Relaxed point defects in InGaO2 (R-3m)

Each is one defect in a periodic cell, named by the atoms that it adds and removes. Nearby atoms may have rearranged, and its site needn't be the most stable one. Unless it was free, the lattice is the bulk crystal's, which may come from another functional.

One Ga vacancy (Ga17In18O36), relaxed in r2SCAN:
71
Lattice="2.9884 -6.9015 6.5314 -7.4711 0.8627 6.5314 -10.4596 -0.8627 -6.5314" pbc="T T T"
O -10.46 -0.864 -4.266
O -7.509 -0.86 -4.274
Ga -11.954 -1.725 -3.266
Ga -8.963 -1.728 -3.251
O -7.496 -2.584 -2.253
O -10.47 -2.593 -2.232
In -4.475 -2.575 -0.064
In -8.961 -5.177 0.002
In -5.981 -5.183 -0.014
In -13.445 -2.583 -0.005
In -7.472 -2.586 -0.019
In -14.946 -0.002 0.018
In -5.976 -0.002 0.019
In -0.003 -0.005 0.005
In -10.459 -2.581 0.061
In -11.939 -0.006 0.061
In -8.973 -0.013 0.064
O -5.972 -5.183 2.245
O -10.463 -2.813 2.162
O -16.446 -2.582 2.235
O -13.459 -2.589 2.229
O -7.461 -2.597 2.224
O -4.483 -2.592 2.218
O -1.485 -2.579 2.22
O -2.978 0.005 2.232
O -12.15 0.114 2.16
O -8.776 0.11 2.161
O -11.97 -5.203 2.253
O -8.945 -5.206 2.258
O -3.006 -5.153 2.251
O -5.952 -0.004 2.253
Ga -2.986 -3.454 3.247
Ga -1.456 -6.1 3.268
Ga -10.461 -6.027 3.266
Ga -7.474 -6.036 3.285
Ga -4.474 -6.045 3.273
Ga 0.001 -3.462 3.266
Ga -14.935 -3.449 3.268
Ga -11.92 -3.392 3.268
Ga -9.004 -3.39 3.263
Ga -5.985 -3.445 3.258
Ga -13.374 -0.862 3.267
Ga -7.545 -0.864 3.265
Ga -4.485 -0.86 3.251
O -11.944 -6.908 4.296
O -8.974 -6.91 4.311
O -5.976 -6.897 4.313
O -2.999 -6.893 4.307
O -13.453 -4.341 4.285
O -10.457 -4.328 4.309
O -7.454 -4.336 4.281
O -4.488 -4.307 4.286
O -1.514 -4.284 4.273
O 1.51 -4.286 4.278
O -5.939 -1.728 4.274
O -2.988 -1.724 4.266
O 0.004 -6.677 4.37
O -12.143 -1.835 4.37
O -8.769 -1.839 4.371
In 0 -6.909 6.47
In -10.461 -4.311 6.549
In -7.47 -4.316 6.514
In -4.479 -4.307 6.545
In -1.499 -4.313 6.53
In -8.98 -1.719 6.47
In -5.973 -1.724 6.513
O -7.473 -4.299 8.753
O -4.477 -4.286 8.777
Ga -6.011 -5.235 9.795
Ga -2.996 -5.178 9.795
O -4.472 -6.038 10.834
